Relaxed structures from a DFT study of interstitial H near the interface of nitrided SiO2 on the polar faces of 4H-SiC

They can include metastable forms and reference structures, such as a clean host or a free molecule. Learned potentials proposed many of the starting structures, and made any amorphous part.

A periodic cell (C166H7N26O124Si244, charge -1), relaxed in HSE06:
567
Lattice="10.6704 11.089 0 -11.524 11.089 0 -0.4669 -0.38 26.8402" pbc="T T T"
C -3.529 11.798 0.572
C 7.557 11.759 0.583
C 3.285 7.302 0.74
C -9.493 13.145 0.742
C 1.61 13.155 0.737
C 2.867 18.383 0.708
C -0.223 19.035 0.697
C -0.971 2.924 0.81
C -4.745 6.519 0.751
C -1.392 14.035 0.83
C -5.216 17.634 0.762
C 1.203 5.083 0.87
C 0.25 8.09 0.872
N -2.701 8.802 0.938
N 8.371 8.788 0.921
N -5.679 9.572 0.9
N 5.402 9.569 0.918
N 10.546 10.967 0.931
C 0.791 16.153 0.892
N -1.831 5.846 1.008
N -8.642 10.25 0.973
N 2.46 10.272 0.992
N -0.544 11 0.958
N -6.514 12.471 0.954
N 4.586 12.473 0.96
N -4.43 14.707 0.993
N 6.679 14.701 0.991
N -7.337 15.377 1.004
N 3.773 15.379 1
N -2.28 16.918 1.03
Si -6.058 7.858 1.295
Si 5.005 7.867 1.349
Si -3.972 10.009 1.289
Si 7.096 10.001 1.302
Si -1.785 12.228 1.347
Si 9.302 12.217 1.338
Si 1.569 19.641 1.35
Si -1.48 20.376 1.321
Si 0.759 3.356 1.426
Si -2.3 4.163 1.431
Si 2.929 5.531 1.445
Si -0.133 6.366 1.427
Si -3.029 7.09 1.408
Si 1.949 8.567 1.382
Si -0.999 9.295 1.373
Si -6.95 10.761 1.39
Si 4.133 10.764 1.405
Si -9.945 11.414 1.392
Si 1.156 11.42 1.398
Si -4.839 12.998 1.374
Si 6.261 12.996 1.373
Si -7.765 13.684 1.388
Si 3.338 13.683 1.388
Si 0.344 14.424 1.448
Si -5.691 15.879 1.444
Si 5.428 15.872 1.45
Si 2.525 16.609 1.448
Si -3.49 18.168 1.416
Si -2.75 15.231 1.455
Si -0.589 17.341 1.487
C -6.1 7.779 3.212
C -3.97 10.044 3.216
C 7.131 10.031 3.221
C -1.846 12.239 3.249
C 9.257 12.225 3.236
C 1.565 19.59 3.246
C -1.398 20.33 3.231
C 0.744 3.344 3.298
C -2.258 4.1 3.304
C 2.878 5.572 3.317
C -0.119 6.307 3.32
C -3.115 7.067 3.29
C 4.994 7.788 3.251
C 2.025 8.522 3.29
C -0.996 9.285 3.29
C -6.956 10.74 3.273
C 4.151 10.746 3.29
C -9.946 11.472 3.275
C 1.156 11.481 3.287
C -4.815 12.957 3.264
C 6.291 12.954 3.263
C -7.813 13.687 3.281
C 3.289 13.689 3.282
C 0.321 14.43 3.314
C -2.695 15.187 3.321
C -5.67 15.932 3.315
C 5.435 15.926 3.316
C 2.458 16.66 3.314
C -0.548 17.382 3.337
C -3.551 18.151 3.294
Si 0.3 1.618 3.894
Si 2.449 3.841 3.921
Si -0.543 4.59 3.917
Si -3.531 5.341 3.925
Si 4.576 6.073 3.923
Si 1.587 6.808 3.919
Si -1.401 7.559 3.915
Si -4.392 8.307 3.87
Si 6.698 8.303 3.888
Si -7.385 9.01 3.874
Si 3.713 9.021 3.91
Si 0.723 9.746 3.903
Si -2.266 10.506 3.89
Si 8.839 10.492 3.865
Si -5.249 11.239 3.896
Si 5.854 11.24 3.901
Si -8.237 11.966 3.907
Si 2.863 11.967 3.916
Si -0.128 12.7 3.907
Si -3.119 13.453 3.91
Si 7.986 13.457 3.897
Si -6.1 14.191 3.908
Si 5.005 14.188 3.909
Si 2.029 14.925 3.928
Si -0.977 15.655 3.936
Si -3.972 16.426 3.935
Si 4.162 17.159 3.915
Si 1.164 17.881 3.92
Si -1.839 18.631 3.917
Si 0.295 20.832 3.889
C 0.3 1.615 5.786
C 2.445 3.841 5.806
C -0.547 4.578 5.805
C -3.538 5.333 5.808
C 4.579 6.071 5.81
C 1.588 6.8 5.814
C -1.411 7.547 5.807
C -4.403 8.292 5.781
C 6.698 8.289 5.793
C -7.387 9.01 5.782
C 3.72 9.017 5.81
C 0.728 9.748 5.801
C -2.272 10.498 5.79
C 8.838 10.486 5.769
C -5.253 11.237 5.796
C 5.854 11.237 5.801
C -8.236 11.969 5.8
C 2.866 11.972 5.809
C -0.129 12.705 5.798
C 7.988 13.45 5.791
C -3.116 13.451 5.801
C -6.094 14.192 5.798
C 5.008 14.191 5.798
C 2.021 14.931 5.811
C -0.977 15.665 5.815
C -3.969 16.422 5.816
C 4.154 17.16 5.802
C 1.16 17.886 5.809
C -1.838 18.632 5.804
C 0.299 20.83 5.785
Si 0.733 3.345 6.408
Si -2.26 4.094 6.404
Si 2.873 5.572 6.418
Si -0.128 6.314 6.41
Si -3.117 7.059 6.419
Si -6.101 7.791 6.42
Si 4.996 7.791 6.432
Si 2.01 8.522 6.432
Si -0.983 9.269 6.417
Si -3.973 10.008 6.417
Si 7.131 10.006 6.416
Si -6.958 10.736 6.417
Si 4.145 10.739 6.428
Si -9.945 11.466 6.401
Si 1.155 11.467 6.409
Si -1.838 12.21 6.408
Si 9.264 12.207 6.396
Si -4.821 12.958 6.423
Si 6.284 12.958 6.421
Si -7.799 13.698 6.413
Si 3.303 13.697 6.417
Si 0.309 14.431 6.416
Si -2.694 15.182 6.413
Si -5.675 15.921 6.428
Si 5.429 15.921 6.422
Si 2.451 16.659 6.418
Si -0.556 17.399 6.415
Si -3.546 18.145 6.428
Si 1.581 19.608 6.426
Si -1.407 20.352 6.417
C -1.408 1.11 8.276
C 0.735 3.343 8.292
C -2.27 4.096 8.278
C -5.249 4.829 8.312
C 2.879 5.568 8.298
C -0.134 6.316 8.289
C -3.118 7.052 8.313
C -6.107 7.784 8.313
C 4.995 7.782 8.322
C -9.093 8.517 8.325
C 2.007 8.518 8.33
C -0.98 9.269 8.312
C -3.976 10.001 8.31
C 7.128 10.001 8.31
C -6.96 10.732 8.315
C 4.142 10.736 8.323
C -9.942 11.459 8.282
C 1.158 11.463 8.288
C -1.836 12.203 8.285
C -4.82 12.958 8.313
C 6.281 12.96 8.311
C -7.791 13.698 8.293
C 3.308 13.701 8.296
C 0.309 14.434 8.298
C -2.698 15.186 8.286
C -5.676 15.916 8.317
C 2.451 16.659 8.298
C -0.561 17.405 8.292
C -3.542 18.139 8.321
C -1.405 20.355 8.311
Si -1.005 2.845 8.861
Si -3.965 3.601 8.933
Si 1.163 5.103 8.884
Si -1.83 5.812 8.926
Si -4.826 6.553 8.941
Si 0.291 8.028 8.947
Si -2.686 8.779 8.936
Si 8.412 8.778 8.942
Si -5.68 9.5 8.947
Si 5.421 9.501 8.95
Si -11.642 10.99 8.934
Si -0.544 10.991 8.934
Si -3.539 11.724 8.936
Si 7.56 11.725 8.934
Si -6.528 12.46 8.939
Si 4.572 12.464 8.94
Si -9.49 13.173 8.883
Si 1.609 13.175 8.887
Si -1.432 13.934 8.869
Si -4.394 14.688 8.938
Si -7.38 15.421 8.947
Si 3.718 15.423 8.947
Si 0.737 16.192 8.889
Si -2.256 16.899 8.936
Si -5.251 17.64 8.948
Si -7.81 7.286 8.955
Si 3.288 7.284 8.956
Si -8.67 10.241 8.954
Si 2.43 10.243 8.954
Si -0.135 19.116 8.952
C -1.014 2.84 10.71
C 1.166 5.112 10.745
C -9.479 13.16 10.745
C 1.619 13.163 10.746
C -1.44 13.93 10.716
C 0.737 16.203 10.749
C -3.96 3.603 10.828
C -1.827 5.805 10.827
C -4.825 6.55 10.836
C -2.684 8.785 10.828
C -5.687 9.487 10.847
C 5.414 9.487 10.849
C -11.634 10.997 10.84
C -0.536 11 10.837
C -3.537 11.727 10.832
C 7.561 11.727 10.831
C -6.533 12.458 10.834
C 4.566 12.462 10.834
C -4.386 14.69 10.833
C -2.252 16.893 10.838
C -5.248 17.636 10.843
C -3.11 19.872 10.835
C -7.82 7.275 10.862
C 3.28 7.274 10.861
C 0.278 8.023 10.853
C -8.677 10.233 10.865
C 2.424 10.237 10.863
C -7.376 15.42 10.855
C 3.718 15.424 10.854
C -0.149 19.111 10.861
Si 0.731 3.339 11.134
Si 0.304 14.429 11.139
Si -1.39 1.15 11.433
Si -2.232 4.069 11.43
Si -3.109 7.053 11.423
Si -3.98 10.003 11.447
Si -1.817 12.238 11.433
Si -4.826 12.966 11.438
Si 6.273 12.968 11.436
Si -2.659 15.156 11.439
Si -3.534 18.141 11.435
Si -5.235 4.827 11.472
Si 2.845 5.544 11.481
Si -0.122 6.281 11.474
Si -6.114 7.755 11.49
Si 4.986 7.753 11.491
Si -9.115 8.499 11.485
Si 1.984 8.502 11.473
Si -0.98 9.287 11.462
Si 7.119 10.005 11.451
Si -6.96 10.729 11.458
Si 4.14 10.733 11.455
Si -9.936 11.489 11.499
Si 1.162 11.491 11.496
Si -7.821 13.693 11.458
Si 3.276 13.695 11.456
Si -5.66 15.914 11.479
Si 2.414 16.635 11.485
Si -0.548 17.37 11.488
Si -1.408 20.375 11.474
C 0.732 3.332 12.858
C 0.304 14.422 12.862
C -1.372 1.176 13.332
C -2.196 4.054 13.349
C -3.1 7.063 13.284
C -3.991 10.011 13.331
C 7.108 10.013 13.337
C -6.965 10.713 13.348
C 4.136 10.717 13.343
C -1.799 12.263 13.332
C -4.842 12.975 13.308
C 6.256 12.977 13.304
C -3.527 18.15 13.299
C -5.197 4.833 13.386
C 2.824 5.504 13.415
C -0.13 6.256 13.421
C -6.133 7.722 13.413
C 4.967 7.721 13.413
C -9.133 8.488 13.371
C 1.967 8.493 13.353
C -0.986 9.319 13.367
C -7.839 13.705 13.367
C 3.257 13.705 13.363
C -2.623 15.138 13.358
C -5.62 15.921 13.395
C 2.39 16.594 13.419
C -0.557 17.344 13.442
C -1.415 20.406 13.384
C -9.936 11.51 13.488
C 1.163 11.511 13.482
Si 0.356 1.846 13.884
Si -2.693 2.362 13.921
Si 2.208 3.741 13.873
Si -0.375 4.388 13.884
Si -3.438 5.337 13.904
Si -1.419 7.59 13.928
Si -7.418 8.984 13.926
Si 3.683 8.988 13.912
Si -2.296 10.555 13.931
Si 8.8 10.56 13.941
Si -5.272 11.251 13.935
Si 5.827 11.254 13.936
Si -0.07 12.932 13.883
Si -3.12 13.445 13.926
Si 1.781 14.828 13.875
Si -0.802 15.473 13.892
Si -3.86 16.423 13.919
Si -6.555 5.959 14.045
Si 1.566 6.742 14.046
Si -4.399 8.265 13.958
Si 6.697 8.267 13.964
Si 0.716 9.749 14.049
Si -8.193 11.981 13.998
Si 2.905 11.98 13.994
Si -6.105 14.216 13.987
Si 4.99 14.216 13.979
Si -1.849 18.675 13.953
Si 4.548 5.959 14.055
Si -10.383 9.747 14.064
Si 1.137 17.825 14.081
C 0.734 3.307 15.171
C 0.307 14.39 15.174
H -4.38 8.26 15.438
H 6.713 8.265 15.444
O -3.152 5.471 15.514
O -7.617 8.942 15.549
O 3.484 8.952 15.533
O -3.561 16.545 15.531
O -2.715 2.193 15.561
N -1.59 7.796 15.636
O -2.548 10.73 15.566
O 8.546 10.745 15.575
O -7.887 12.057 15.621
O 3.207 12.054 15.618
O -3.14 13.266 15.566
O 4.539 5.657 15.695
N -5.228 11.493 15.677
N 5.871 11.501 15.679
N -6.152 14.184 15.749
N 4.934 14.183 15.738
O 4.084 16.742 15.68
N -2.018 18.867 15.666
N 1.632 6.81 15.812
N 0.735 9.437 15.793
N 0.304 20.519 15.81
N 1.205 17.891 15.863
Si -3.607 11.826 16.182
Si 7.489 11.846 16.187
H 0.719 3.28 16.259
Si -8.972 8.446 16.288
Si 2.127 8.445 16.258
Si -6.47 12.546 16.284
Si 4.623 12.548 16.28
H 0.293 14.36 16.262
Si -2.115 6.345 16.391
Si -2.527 17.408 16.424
O -0.751 5.454 16.634
Si -0.615 8.779 16.672
Si -6.51 15.57 16.735
Si 4.568 15.568 16.714
O -1.155 16.534 16.688
Si -1.046 19.864 16.692
Si 0.605 6.257 17.1
Si 0.186 17.349 17.177
O -4.97 5.172 17.639
O -2.884 6.82 17.698
O 0.027 7.668 17.68
O -5.386 16.249 17.697
O -0.398 18.773 17.718
O 2.582 8.43 17.783
O -8.527 8.464 17.819
O -1.302 9.69 17.814
O -3.616 11.898 17.763
O 7.478 11.952 17.768
O 3.51 15.003 17.85
O -3.284 17.842 17.751
O -1.751 20.777 17.825
O -6.618 12.582 17.9
O 4.479 12.591 17.896
O -7.578 14.997 17.857
O 1.193 5.618 18.479
Si -4.183 6.288 18.485
Si -4.632 17.414 18.517
O 0.722 16.742 18.607
O 5.973 7.649 18.674
O 0.321 0.621 18.818
O -5.098 7.587 18.785
O -0.145 11.736 18.834
Si -7.508 13.648 18.767
Si 3.581 13.652 18.759
O 2.098 13.05 18.961
O -8.99 13.056 18.992
Si -1.07 10.452 19.214
Si -1.493 21.549 19.216
Si 2.463 8.828 19.326
O -5.05 10.269 19.334
O 6.054 10.307 19.315
Si -3.894 11.411 19.267
Si 7.206 11.454 19.271
Si -8.62 8.84 19.371
O 2.061 10.392 19.371
O -8.987 10.411 19.452
Si -9.787 11.813 19.6
Si 1.299 11.808 19.57
Si 5.539 8.808 19.72
O -3.539 5.572 19.76
Si -5.543 8.777 19.787
O -2.515 10.787 19.777
O 8.598 10.848 19.774
Si 0.77 6.279 19.931
O 3.948 8.756 19.943
O -4.071 16.868 19.923
O 1.436 7.78 20.026
O -7.138 8.714 19.984
Si 0.255 17.449 20.034
O -0.854 6.072 20.125
O -4.087 12.767 20.118
O -1.381 17.284 20.139
O 1.007 18.907 20.086
O 6.991 12.786 20.154
O -6.872 13.826 20.233
O 4.203 13.834 20.23
O -0.362 9.799 20.554
O -0.797 20.89 20.562
Si -2.239 5.425 20.71
O -2.57 14.93 20.815
Si -2.714 16.56 20.751
O -2.136 3.816 20.98
O 6.202 8.397 21.122
O 1.463 5.497 21.165
O -4.896 8.424 21.214
O 0.997 11.939 21.167
O -10.143 11.955 21.187
Si -3.568 13.747 21.31
Si -3.179 2.639 21.387
O 0.765 16.736 21.401
Si -6.329 13.624 21.738
Si -10.894 10.657 21.843
Si 0.216 10.661 21.827
Si 4.688 13.65 21.761
O -4.931 14.428 21.869
O 6.114 14.402 21.927
O -2.692 6.236 22.014
O 7.626 10.313 22.145
O -5.993 12.085 22.146
O -3.456 10.355 22.19
O 4.965 12.112 22.201
O -2.973 17.114 22.236
O -2.488 1.729 22.536
Si 6.599 9.126 22.489
O -2.852 12.881 22.474
Si -4.47 9.168 22.567
O -0.582 -0.021 22.801
Si 1.293 5.523 22.771
O -9.819 9.906 22.794
O 1.257 9.892 22.788
O -0.983 11.12 22.778
O -7.422 14.072 22.811
O 3.547 14.19 22.75
Si 8.525 11.313 23.025
Si -2.538 11.385 23.015
Si 0.863 16.847 23.008
O -0.282 5.474 23.121
O 5.322 9.751 23.237
O -5.74 9.789 23.333
O 1.938 4.198 23.385
Si -3.416 6.551 23.397
O 7.304 8.062 23.427
O 2.054 6.771 23.452
O -3.769 8.11 23.522
O 1.404 15.436 23.544
Si -3.814 17.606 23.507
O 1.912 17.982 23.462
O -4.751 5.663 23.627
Si 4.835 11.244 23.564
Si -6.205 11.308 23.554
O -5.136 16.706 23.715
O -7.776 11.295 23.835
O -0.522 17.193 23.755
O 3.29 11.19 23.935
Si 3.24 3.548 24.037
Si 2.752 14.721 24.041
Si -9.023 10.335 24.148
Si 1.992 10.28 24.185
O 4.399 7.18 24.398
Si -0.922 5.678 24.607
O -2.397 6.284 24.583
O 8.147 10.965 24.577
O -2.9 11.1 24.58
O -6.509 7.277 24.685
Si 2.82 7.381 24.737
O 4.209 4.573 24.815
Si -5.805 5.826 24.829
Si 5.212 5.839 24.797
Si -8.096 7.496 24.797
O 5.69 11.85 24.815
O -5.372 11.963 24.799
O 3.763 15.735 24.793
O -2.889 17.581 24.812
O 2.43 8.924 24.908
O -8.481 9.037 24.906
O 1.067 11.19 25.143
O -8.89 13.566 25.082
O 2.217 13.585 25.057
Si -1.397 17.124 25.116
O -0.073 1.963 25.248
O -9.952 11.154 25.166
O -0.474 13.233 25.24
O -1.132 4.242 25.308
O 0.088 6.66 25.321
O -2.841 2.221 25.367
O -3.235 13.449 25.369
Si 7.152 11.832 25.54
Si -3.91 11.952 25.537
O -1.523 15.546 25.494
Si -10.089 12.671 25.714
Si 1.001 12.712 25.7
Si -1.373 2.755 25.816
Si -1.776 13.989 25.854
O 2.111 17.802 26.145
O -0.734 18.227 26.142
O -4.977 5.859 26.208
O 2.672 6.643 26.177
H -0.104 7.19 26.184
O -5.536 17.126 26.194
H 0.771 4.742 26.62
H 0.365 15.776 26.643
